Relaxed structures from a DFT study of tBuOH adsorbed on bare anatase TiO2(101)

They can include metastable forms and reference structures, such as a clean host or a free molecule. Learned potentials proposed many of the starting structures, and made any amorphous part.

A slab (C4H10O97Ti48), relaxed in r2SCAN+rVV10 with the first 36 atoms held:
159
Lattice="11.3252 0 0 0 10.2475 0 0 0 34" pbc="T T F"
O 3.773 1.525 5
O 7.548 1.525 5
O 11.323 1.525 5
O 1.885 6.649 5
O 5.661 6.649 5
O 9.436 6.649 5
O 1.886 3.627 5.66
O 5.661 3.627 5.66
O 9.436 3.627 5.66
O 3.773 8.751 5.66
O 7.548 8.751 5.66
O 11.323 8.751 5.66
Ti 3.774 3.12 5.878
Ti 7.549 3.12 5.878
Ti 11.324 3.12 5.878
Ti 1.886 8.243 5.878
Ti 5.661 8.243 5.878
Ti 9.436 8.243 5.878
Ti 3.773 0.345 6.408
Ti 7.548 0.345 6.408
Ti 11.323 0.345 6.408
O 3.773 5.083 6.402
O 7.548 5.083 6.402
O 11.323 5.083 6.402
Ti 1.885 5.469 6.408
Ti 5.66 5.469 6.408
Ti 9.435 5.469 6.408
O 1.886 10.207 6.402
O 5.661 10.207 6.402
O 9.436 10.207 6.402
O 3.773 2.171 7.378
O 7.549 2.171 7.378
O 11.324 2.171 7.378
O 1.886 7.295 7.378
O 5.661 7.295 7.378
O 9.436 7.295 7.378
O 3.773 10.167 8.449
O 7.548 10.165 8.448
O 1.885 5.035 8.46
O 5.659 5.038 8.451
O 9.436 5.038 8.452
O 11.322 10.167 8.45
Ti 3.771 1.673 9.318
Ti 7.548 1.672 9.32
Ti 11.323 1.671 9.32
Ti 1.884 6.779 9.321
Ti 5.66 6.793 9.321
Ti 9.435 6.793 9.322
O 1.885 2.071 9.374
O 5.659 2.072 9.37
O 9.435 2.072 9.371
O 3.771 7.19 9.37
O 7.548 7.192 9.368
O 11.324 7.19 9.371
O 7.547 3.565 9.949
O 1.885 8.688 9.933
O 5.66 8.688 9.937
O 9.436 8.688 9.938
O 3.772 3.564 9.952
O 11.323 3.564 9.952
Ti 1.885 3.946 10.019
Ti 5.66 3.952 9.993
Ti 9.436 3.952 9.994
Ti 0.001 9.072 9.986
Ti 3.769 9.069 9.982
Ti 7.548 9.074 9.984
O 0.002 0.611 10.844
O 3.768 0.611 10.844
O 7.546 0.608 10.84
O 5.661 5.734 10.844
O 9.433 5.733 10.845
O 1.884 5.728 10.852
O 3.768 8.652 11.946
O 1.884 3.517 11.994
O 5.653 3.53 11.963
O 9.441 3.53 11.964
O 0.001 8.653 11.95
O 7.547 8.653 11.953
Ti 3.769 0.199 12.793
Ti 7.547 0.191 12.805
Ti 11.322 0.194 12.805
Ti 1.882 5.286 12.822
Ti 5.66 5.312 12.816
Ti 9.434 5.312 12.817
O 1.884 0.576 12.879
O 5.657 0.58 12.856
O 9.435 0.581 12.855
O 3.769 5.692 12.858
O 7.547 5.694 12.862
O 11.323 5.692 12.861
O 7.546 2.074 13.418
O 1.884 7.191 13.431
O 5.66 7.193 13.422
O 9.433 7.193 13.426
O 3.772 2.062 13.463
O 11.321 2.062 13.466
Ti 5.66 2.472 13.486
Ti 9.433 2.471 13.487
Ti 0.001 7.588 13.469
Ti 3.765 7.582 13.459
Ti 7.547 7.596 13.476
Ti 1.883 2.455 13.564
O 3.78 9.34 14.329
O 7.547 9.348 14.342
O 11.309 9.342 14.336
O 1.883 4.23 14.38
O 5.652 4.232 14.357
O 9.436 4.231 14.358
O 5.702 1.993 15.426
O 9.392 1.988 15.428
O 3.784 7.097 15.416
O 7.543 7.096 15.428
O 11.318 7.098 15.416
O 1.882 1.983 15.502
Ti 3.772 8.962 16.317
O 1.881 9.342 16.34
Ti 1.884 3.783 16.414
Ti 5.648 3.816 16.401
Ti 9.435 3.811 16.401
O 3.766 4.209 16.412
O 7.539 4.202 16.41
O 11.322 4.192 16.415
Ti 7.548 8.919 16.389
Ti 11.321 8.947 16.357
O 5.666 9.311 16.368
O 9.425 9.313 16.371
Ti 5.673 1.03 16.913
Ti 9.419 1.029 16.919
Ti 0.002 6.165 16.922
Ti 3.757 6.181 16.931
Ti 7.543 6.152 16.93
O 3.803 0.539 17.07
O 11.288 0.543 17.094
Ti 1.874 1.005 17.076
O 7.544 0.507 17.176
O 1.881 5.662 17.161
O 5.647 5.664 17.166
O 9.435 5.655 17.156
O 5.641 2.626 17.804
O 9.434 2.627 17.806
O 0.018 7.773 17.785
O 3.704 7.805 17.788
O 7.546 7.752 17.807
O 1.892 2.651 17.867
H 2.323 9.259 18.8
O 1.917 10.128 18.962
H 3.577 1.82 19.764
H 4.324 0.244 20.099
H 1.057 2.098 20.074
C 2.18 0.276 20.352
C 3.545 0.944 20.413
H 0.095 0.724 20.65
C 1.06 1.227 20.729
H 2.921 8.556 20.858
H 1.169 8.759 21.074
C 2.138 9.249 21.178
H 3.765 1.259 21.434
H 1.194 1.564 21.758
H 2.303 9.479 22.232

A slab (C4H10O97Ti48), relaxed in r2SCAN+rVV10 with the first 36 atoms held:
159
Lattice="11.3252 0 0 0 10.2475 0 0 0 34" pbc="T T F"
O 3.773 1.525 5
O 7.548 1.525 5
O 11.323 1.525 5
O 1.885 6.649 5
O 5.661 6.649 5
O 9.436 6.649 5
O 1.886 3.627 5.66
O 5.661 3.627 5.66
O 9.436 3.627 5.66
O 3.773 8.751 5.66
O 7.548 8.751 5.66
O 11.323 8.751 5.66
Ti 3.774 3.12 5.878
Ti 7.549 3.12 5.878
Ti 11.324 3.12 5.878
Ti 1.886 8.243 5.878
Ti 5.661 8.243 5.878
Ti 9.436 8.243 5.878
Ti 3.773 0.345 6.408
Ti 7.548 0.345 6.408
Ti 11.323 0.345 6.408
O 3.773 5.083 6.402
O 7.548 5.083 6.402
O 11.323 5.083 6.402
Ti 1.885 5.469 6.408
Ti 5.66 5.469 6.408
Ti 9.435 5.469 6.408
O 1.886 10.207 6.402
O 5.661 10.207 6.402
O 9.436 10.207 6.402
O 3.773 2.171 7.378
O 7.549 2.171 7.378
O 11.324 2.171 7.378
O 1.886 7.295 7.378
O 5.661 7.295 7.378
O 9.436 7.295 7.378
O 7.548 10.165 8.448
O 11.323 10.167 8.449
O 1.886 5.035 8.46
O 5.659 5.038 8.452
O 9.437 5.038 8.451
O 3.774 10.166 8.45
Ti 0 1.673 9.318
Ti 3.772 1.671 9.32
Ti 7.548 1.672 9.32
Ti 1.887 6.779 9.321
Ti 5.66 6.792 9.322
Ti 9.435 6.793 9.321
O 1.885 2.071 9.374
O 5.66 2.072 9.371
O 9.436 2.072 9.37
O -0.001 7.19 9.37
O 3.772 7.19 9.371
O 7.548 7.192 9.368
O 7.548 3.565 9.949
O 1.886 8.688 9.934
O 5.66 8.688 9.938
O 9.436 8.688 9.937
O -0.001 3.564 9.952
O 3.772 3.564 9.952
Ti 1.886 3.946 10.019
Ti 5.66 3.952 9.994
Ti 9.436 3.952 9.992
Ti 0.002 9.069 9.982
Ti 3.77 9.072 9.986
Ti 7.548 9.074 9.984
O 0.003 0.611 10.844
O 3.768 0.611 10.844
O 7.548 0.608 10.84
O 5.662 5.733 10.845
O 9.434 5.733 10.843
O 1.886 5.728 10.852
O 0.002 8.652 11.946
O 1.886 3.517 11.994
O 5.653 3.53 11.964
O 9.442 3.53 11.963
O 3.768 8.653 11.95
O 7.547 8.653 11.953
Ti 0 0.199 12.793
Ti 3.772 0.194 12.805
Ti 7.547 0.191 12.805
Ti 1.887 5.285 12.822
Ti 5.66 5.311 12.817
Ti 9.434 5.312 12.816
O 1.885 0.576 12.878
O 5.659 0.58 12.856
O 9.437 0.58 12.856
O 0 5.692 12.857
O 3.771 5.692 12.861
O 7.547 5.694 12.862
O 7.547 2.074 13.416
O 1.885 7.191 13.431
O 5.661 7.193 13.425
O 9.434 7.193 13.422
O 3.773 2.062 13.464
O 11.323 2.062 13.465
Ti 5.661 2.471 13.488
Ti 9.434 2.471 13.485
Ti 0.004 7.582 13.459
Ti 3.768 7.588 13.469
Ti 7.547 7.596 13.476
Ti 1.886 2.456 13.565
O 3.783 9.342 14.336
O 7.548 9.348 14.342
O 11.315 9.339 14.329
O 1.885 4.231 14.38
O 5.657 4.23 14.359
O 9.442 4.233 14.357
O 5.699 1.987 15.429
O 9.387 1.994 15.424
O 3.776 7.097 15.416
O 7.55 7.096 15.428
O 11.31 7.097 15.415
O 1.89 1.984 15.503
Ti 11.32 8.963 16.317
O 1.888 9.341 16.343
Ti 1.883 3.783 16.415
Ti 5.658 3.811 16.402
Ti 9.445 3.816 16.4
O 0.002 4.208 16.411
O 3.77 4.192 16.416
O 7.553 4.203 16.409
Ti 3.772 8.947 16.356
Ti 7.544 8.919 16.39
O 5.667 9.313 16.37
O 9.426 9.31 16.37
Ti 5.673 1.029 16.92
Ti 9.419 1.03 16.91
Ti 0.011 6.181 16.93
Ti 3.766 6.165 16.922
Ti 7.55 6.152 16.93
O 3.804 0.541 17.098
O 11.289 0.543 17.058
Ti 1.893 1.007 17.078
O 7.548 0.507 17.176
O 1.886 5.662 17.161
O 5.658 5.655 17.156
O 9.446 5.664 17.166
O 5.66 2.627 17.806
O 9.452 2.626 17.803
O 0.063 7.804 17.787
O 3.747 7.773 17.785
O 7.546 7.752 17.808
O 1.872 2.651 17.869
H 1.485 9.245 18.779
O 1.837 10.131 18.969
H 0.022 1.731 19.681
H 10.664 0.112 19.948
H 2.491 2.136 20.153
C 1.458 0.252 20.341
C 0.059 0.847 20.318
H 3.492 0.811 20.777
C 2.497 1.258 20.799
H 0.791 8.491 20.78
H 2.51 8.783 21.12
C 1.511 9.22 21.159
H 11.083 1.135 21.328
H 2.278 1.574 21.82
H 1.261 9.431 22.2

A slab (C4H10O97Ti48), relaxed in r2SCAN+rVV10 with the first 36 atoms held:
159
Lattice="11.3252 0 0 0 10.2475 0 0 0 34" pbc="T T F"
O 3.773 1.525 5
O 7.548 1.525 5
O 11.323 1.525 5
O 1.885 6.649 5
O 5.661 6.649 5
O 9.436 6.649 5
O 1.886 3.627 5.66
O 5.661 3.627 5.66
O 9.436 3.627 5.66
O 3.773 8.751 5.66
O 7.548 8.751 5.66
O 11.323 8.751 5.66
Ti 3.774 3.12 5.878
Ti 7.549 3.12 5.878
Ti 11.324 3.12 5.878
Ti 1.886 8.243 5.878
Ti 5.661 8.243 5.878
Ti 9.436 8.243 5.878
Ti 3.773 0.345 6.408
Ti 7.548 0.345 6.408
Ti 11.323 0.345 6.408
O 3.773 5.083 6.402
O 7.548 5.083 6.402
O 11.323 5.083 6.402
Ti 1.885 5.469 6.408
Ti 5.66 5.469 6.408
Ti 9.435 5.469 6.408
O 1.886 10.207 6.402
O 5.661 10.207 6.402
O 9.436 10.207 6.402
O 3.773 2.171 7.378
O 7.549 2.171 7.378
O 11.324 2.171 7.378
O 1.886 7.295 7.378
O 5.661 7.295 7.378
O 9.436 7.295 7.378
O 1.886 5.043 8.45
O 5.66 5.042 8.448
O 9.436 5.043 8.449
O 3.772 10.162 8.452
O 7.55 10.162 8.451
O 11.324 10.159 8.46
Ti 0 1.655 9.321
Ti 3.773 1.669 9.322
Ti 7.548 1.669 9.321
Ti 1.885 6.795 9.32
Ti 5.661 6.796 9.32
Ti 9.438 6.797 9.318
O 1.885 2.066 9.372
O 5.661 2.068 9.368
O 9.438 2.066 9.371
O 3.773 7.195 9.371
O 7.549 7.195 9.37
O 11.324 7.194 9.373
O -0.001 3.564 9.933
O 3.773 3.565 9.937
O 7.549 3.565 9.936
O 5.661 8.688 9.949
Ti 1.883 3.948 9.986
Ti 5.661 3.95 9.984
Ti 9.44 3.945 9.982
O 1.885 8.687 9.952
O 9.437 8.687 9.952
Ti -0.001 9.07 10.019
Ti 3.773 9.076 9.994
Ti 7.549 9.076 9.992
O 3.775 0.61 10.845
O 7.547 0.61 10.843
O 1.882 5.734 10.844
O 5.662 5.732 10.84
O 9.441 5.734 10.843
O 0 0.604 10.852
O 1.882 3.529 11.95
O 9.441 3.528 11.946
O 5.661 3.529 11.953
O -0.001 8.641 11.994
O 3.767 8.654 11.964
O 7.555 8.654 11.963
Ti 0.001 0.161 12.822
Ti 3.774 0.188 12.817
Ti 7.547 0.188 12.816
Ti 1.885 5.317 12.804
Ti 5.661 5.315 12.805
Ti 9.439 5.323 12.793
O 1.885 0.568 12.861
O 5.661 0.57 12.862
O 9.439 0.568 12.857
O 3.773 5.703 12.856
O 7.551 5.704 12.855
O 11.324 5.7 12.878
O -0.001 2.067 13.43
O 3.775 2.069 13.425
O 7.548 2.069 13.421
O 5.661 7.198 13.416
Ti 1.882 2.464 13.468
Ti 5.661 2.472 13.476
Ti 9.443 2.458 13.459
O 1.887 7.186 13.464
O 9.437 7.185 13.466
Ti 3.775 7.594 13.488
Ti 7.547 7.595 13.485
Ti 0 7.579 13.565
O 1.897 4.218 14.336
O 5.662 4.224 14.342
O 9.429 4.215 14.329
O -0.001 9.354 14.38
O 3.771 9.354 14.358
O 7.556 9.356 14.357
O 1.891 1.973 15.415
O 5.664 1.972 15.428
O 9.424 1.973 15.415
O 3.813 7.111 15.429
O 7.5 7.117 15.424
O 0.006 7.107 15.503
Ti 9.435 3.838 16.317
O 0.002 4.217 16.345
Ti 1.886 3.823 16.355
Ti 5.658 3.795 16.39
O 3.781 4.189 16.37
O 7.541 4.186 16.37
Ti 3.772 8.934 16.401
Ti 7.559 8.94 16.4
Ti 11.323 8.906 16.415
O 1.885 9.316 16.416
O 5.667 9.326 16.409
O 9.441 9.331 16.41
Ti 1.88 1.041 16.922
Ti 5.664 1.028 16.929
Ti 9.45 1.056 16.929
Ti 3.788 6.152 16.92
Ti 7.533 6.154 16.91
O 1.918 5.665 17.097
O 9.404 5.667 17.055
Ti 0.007 6.131 17.078
O 0 0.538 17.16
O 3.772 0.532 17.156
O 7.56 0.539 17.165
O 5.662 5.631 17.176
O 1.86 2.649 17.785
O 5.661 2.628 17.808
O 9.502 2.679 17.786
O 7.567 7.749 17.802
O 3.774 7.75 17.806
O 11.31 7.775 17.869
H 10.949 4.116 18.775
O 11.277 5.01 18.971
H 9.404 6.807 19.668
H 8.764 5.166 19.916
H 0.525 7.279 20.169
C 10.872 5.365 20.339
C 9.457 5.92 20.301
H 10.255 3.338 20.77
H 1.559 5.983 20.798
C 0.55 6.4 20.811
H 0.638 3.677 21.125
C 10.953 4.086 21.156
H 9.134 6.192 21.307
H 0.311 6.705 21.831
H 10.688 4.289 22.195

A slab (C4H10O97Ti48), relaxed in r2SCAN+rVV10 with the first 36 atoms held:
159
Lattice="11.3252 0 0 0 10.2475 0 0 0 34" pbc="T T F"
O 3.773 1.525 5
O 7.548 1.525 5
O 11.323 1.525 5
O 1.885 6.649 5
O 5.661 6.649 5
O 9.436 6.649 5
O 1.886 3.627 5.66
O 5.661 3.627 5.66
O 9.436 3.627 5.66
O 3.773 8.751 5.66
O 7.548 8.751 5.66
O 11.323 8.751 5.66
Ti 3.774 3.12 5.878
Ti 7.549 3.12 5.878
Ti 11.324 3.12 5.878
Ti 1.886 8.243 5.878
Ti 5.661 8.243 5.878
Ti 9.436 8.243 5.878
Ti 3.773 0.345 6.408
Ti 7.548 0.345 6.408
Ti 11.323 0.345 6.408
O 3.773 5.083 6.402
O 7.548 5.083 6.402
O 11.323 5.083 6.402
Ti 1.885 5.469 6.408
Ti 5.66 5.469 6.408
Ti 9.435 5.469 6.408
O 1.886 10.207 6.402
O 5.661 10.207 6.402
O 9.436 10.207 6.402
O 3.773 2.171 7.378
O 7.549 2.171 7.378
O 11.324 2.171 7.378
O 1.886 7.295 7.378
O 5.661 7.295 7.378
O 9.436 7.295 7.378
O 1.886 5.043 8.45
O 5.66 5.042 8.448
O 9.436 5.043 8.449
O 3.772 10.162 8.452
O 7.55 10.162 8.451
O 11.324 10.159 8.461
Ti 0 1.655 9.321
Ti 3.773 1.669 9.322
Ti 7.548 1.669 9.321
Ti 1.885 6.795 9.321
Ti 5.661 6.796 9.32
Ti 9.438 6.797 9.318
O 1.885 2.066 9.372
O 5.661 2.068 9.368
O 9.437 2.066 9.371
O 3.773 7.195 9.371
O 7.549 7.195 9.37
O 11.323 7.194 9.373
O 3.773 3.565 9.938
O 7.549 3.565 9.936
O 11.324 3.565 9.933
O 5.661 8.688 9.949
Ti 1.882 3.948 9.986
Ti 5.661 3.95 9.984
Ti 9.44 3.945 9.982
O 1.885 8.688 9.952
O 9.437 8.688 9.952
Ti -0.001 9.07 10.019
Ti 3.773 9.076 9.994
Ti 7.549 9.076 9.993
O 3.775 0.61 10.845
O 7.547 0.61 10.844
O 1.881 5.734 10.844
O 5.662 5.732 10.84
O 9.441 5.734 10.844
O -0.001 0.604 10.852
O 9.44 3.529 11.946
O 1.882 3.53 11.95
O 5.66 3.53 11.953
O 11.324 8.641 11.994
O 3.766 8.654 11.965
O 7.555 8.654 11.963
Ti 0 0.162 12.822
Ti 3.774 0.188 12.817
Ti 7.547 0.189 12.816
Ti 1.885 5.318 12.805
Ti 5.66 5.315 12.805
Ti 9.439 5.323 12.793
O 1.884 0.568 12.861
O 5.661 0.57 12.863
O 9.438 0.568 12.857
O 3.773 5.704 12.856
O 7.55 5.704 12.856
O 11.323 5.7 12.878
O 3.774 2.069 13.425
O 7.548 2.07 13.422
O 11.323 2.067 13.431
O 5.661 7.198 13.417
Ti 1.881 2.464 13.469
Ti 5.661 2.472 13.476
Ti 9.442 2.458 13.459
O 1.886 7.186 13.465
O 9.436 7.186 13.465
Ti 3.774 7.595 13.488
Ti 7.547 7.595 13.485
Ti 0 7.579 13.566
O 1.897 4.218 14.336
O 5.661 4.224 14.342
O 9.428 4.216 14.329
O 3.771 9.354 14.359
O 7.556 9.356 14.357
O 11.324 9.354 14.38
O 1.889 1.974 15.416
O 5.663 1.972 15.428
O 9.423 1.973 15.415
O 3.813 7.111 15.429
O 7.502 7.118 15.425
O 0.003 7.107 15.503
Ti 9.434 3.839 16.317
O 0.001 4.218 16.344
Ti 1.885 3.823 16.356
Ti 5.658 3.796 16.39
O 3.781 4.19 16.371
O 7.54 4.187 16.37
Ti 3.771 8.935 16.402
Ti 7.558 8.94 16.401
Ti 11.322 8.907 16.415
O 1.884 9.316 16.416
O 5.667 9.326 16.41
O 9.441 9.332 16.411
Ti 1.879 1.041 16.922
Ti 5.664 1.028 16.93
Ti 9.45 1.057 16.93
Ti 3.787 6.153 16.92
Ti 7.533 6.154 16.911
O 1.918 5.665 17.098
O 9.403 5.666 17.06
Ti 0.007 6.131 17.078
O 0 0.538 17.161
O 3.772 0.532 17.156
O 7.559 0.54 17.166
O 5.661 5.631 17.176
O 1.861 2.649 17.786
O 5.66 2.628 17.808
O 9.502 2.68 17.787
O 7.566 7.749 17.803
O 3.773 7.751 17.807
O 11.311 7.775 17.869
H 10.923 4.123 18.782
O 11.278 5.009 18.969
H 9.464 6.852 19.691
H 8.789 5.231 19.969
H 0.609 7.267 20.146
C 10.91 5.379 20.344
C 9.509 5.97 20.331
H 10.254 3.369 20.792
H 1.621 5.946 20.759
C 0.625 6.389 20.791
H 0.649 3.668 21.117
C 10.975 4.102 21.164
H 9.216 6.26 21.342
H 0.415 6.703 21.814
H 10.733 4.313 22.207

A slab (C4H10O97Ti48), relaxed in r2SCAN+rVV10 with the first 36 atoms held:
159
Lattice="11.3252 0 0 0 10.2475 0 0 0 34" pbc="T T F"
O 3.773 1.525 5
O 7.548 1.525 5
O 11.323 1.525 5
O 1.885 6.649 5
O 5.661 6.649 5
O 9.436 6.649 5
O 1.886 3.627 5.66
O 5.661 3.627 5.66
O 9.436 3.627 5.66
O 3.773 8.751 5.66
O 7.548 8.751 5.66
O 11.323 8.751 5.66
Ti 3.774 3.12 5.878
Ti 7.549 3.12 5.878
Ti 11.324 3.12 5.878
Ti 1.886 8.243 5.878
Ti 5.661 8.243 5.878
Ti 9.436 8.243 5.878
Ti 3.773 0.345 6.408
Ti 7.548 0.345 6.408
Ti 11.323 0.345 6.408
O 3.773 5.083 6.402
O 7.548 5.083 6.402
O 11.323 5.083 6.402
Ti 1.885 5.469 6.408
Ti 5.66 5.469 6.408
Ti 9.435 5.469 6.408
O 1.886 10.207 6.402
O 5.661 10.207 6.402
O 9.436 10.207 6.402
O 3.773 2.171 7.378
O 7.549 2.171 7.378
O 11.324 2.171 7.378
O 1.886 7.295 7.378
O 5.661 7.295 7.378
O 9.436 7.295 7.378
O 1.885 5.043 8.449
O 5.661 5.043 8.45
O 9.435 5.042 8.448
O -0.001 10.162 8.451
O 3.773 10.158 8.46
O 7.547 10.162 8.452
Ti 3.774 1.655 9.321
Ti 7.548 1.668 9.322
Ti 11.322 1.669 9.321
Ti 1.887 6.797 9.318
Ti 5.66 6.795 9.32
Ti 9.435 6.796 9.32
O 1.887 2.066 9.371
O 5.66 2.066 9.371
O 9.435 2.068 9.369
O 3.773 7.194 9.373
O 7.548 7.195 9.371
O 11.324 7.195 9.37
O 3.773 3.564 9.933
O 7.547 3.564 9.937
O 11.324 3.565 9.936
O 9.436 8.688 9.949
Ti 1.89 3.945 9.982
Ti 5.657 3.948 9.986
Ti 9.435 3.95 9.984
O 1.886 8.687 9.952
O 5.66 8.687 9.952
Ti 3.774 9.07 10.019
Ti 7.547 9.076 9.994
Ti 11.323 9.076 9.992
O 7.55 0.609 10.845
O 11.321 0.609 10.843
O 1.89 5.734 10.844
O 5.656 5.734 10.844
O 9.436 5.732 10.84
O 3.774 0.604 10.852
O 1.889 3.528 11.945
O 5.656 3.529 11.95
O 9.435 3.529 11.953
O 3.773 8.64 11.994
O 0.004 8.654 11.963
O 7.54 8.653 11.965
Ti 3.775 0.161 12.822
Ti 7.548 0.187 12.817
Ti 11.321 0.188 12.816
Ti 1.888 5.323 12.793
Ti 5.659 5.317 12.804
Ti 9.434 5.314 12.805
O 1.888 0.568 12.857
O 5.659 0.568 12.861
O 9.435 0.57 12.863
O -0.001 5.704 12.855
O 3.772 5.7 12.879
O 7.547 5.703 12.856
O 3.773 2.067 13.43
O 7.548 2.069 13.425
O 11.322 2.069 13.421
O 9.435 7.197 13.416
Ti 1.891 2.458 13.459
Ti 5.656 2.463 13.469
Ti 9.435 2.472 13.476
O 1.885 7.185 13.466
O 5.661 7.186 13.464
Ti 7.549 7.594 13.488
Ti 11.321 7.595 13.485
Ti 3.774 7.579 13.566
O 1.877 4.215 14.329
O 5.671 4.218 14.336
O 9.435 4.224 14.342
O 0.005 9.356 14.357
O 3.773 9.354 14.38
O 7.545 9.353 14.359
O 1.872 1.972 15.414
O 5.664 1.973 15.416
O 9.437 1.971 15.428
O 7.586 7.11 15.429
O 11.274 7.117 15.424
O 3.779 7.106 15.503
Ti 1.883 3.838 16.316
O 3.775 4.216 16.344
Ti 5.659 3.822 16.356
Ti 9.431 3.795 16.39
O 7.554 4.189 16.37
O 11.314 4.185 16.37
Ti 0.007 8.939 16.4
Ti 3.771 8.905 16.416
Ti 7.545 8.934 16.402
O 1.889 9.331 16.411
O 5.658 9.315 16.416
O 9.441 9.325 16.41
Ti 5.653 1.04 16.922
Ti 9.438 1.027 16.93
Ti 1.898 1.056 16.929
Ti 7.561 6.152 16.92
Ti 11.306 6.153 16.91
O 1.852 5.666 17.055
O 5.691 5.663 17.099
Ti 3.78 6.13 17.078
O 0.008 0.539 17.165
O 3.774 0.537 17.161
O 7.545 0.531 17.156
O 9.435 5.63 17.176
O 5.633 2.648 17.785
O 9.434 2.627 17.808
O 1.95 2.679 17.786
O 0.014 7.748 17.802
O 7.547 7.75 17.806
O 3.758 7.773 17.87
H 3.388 4.113 18.771
O 3.723 5.004 18.969
H 1.862 6.812 19.674
H 1.211 5.175 19.921
H 4.314 7.265 20.172
C 3.322 5.358 20.339
C 1.91 5.924 20.304
H 2.691 3.334 20.761
H 5.339 5.959 20.796
C 4.334 6.384 20.812
H 4.401 3.66 21.12
C 3.393 4.076 21.152
H 1.593 6.197 21.312
H 4.099 6.688 21.833
H 3.129 4.276 22.191
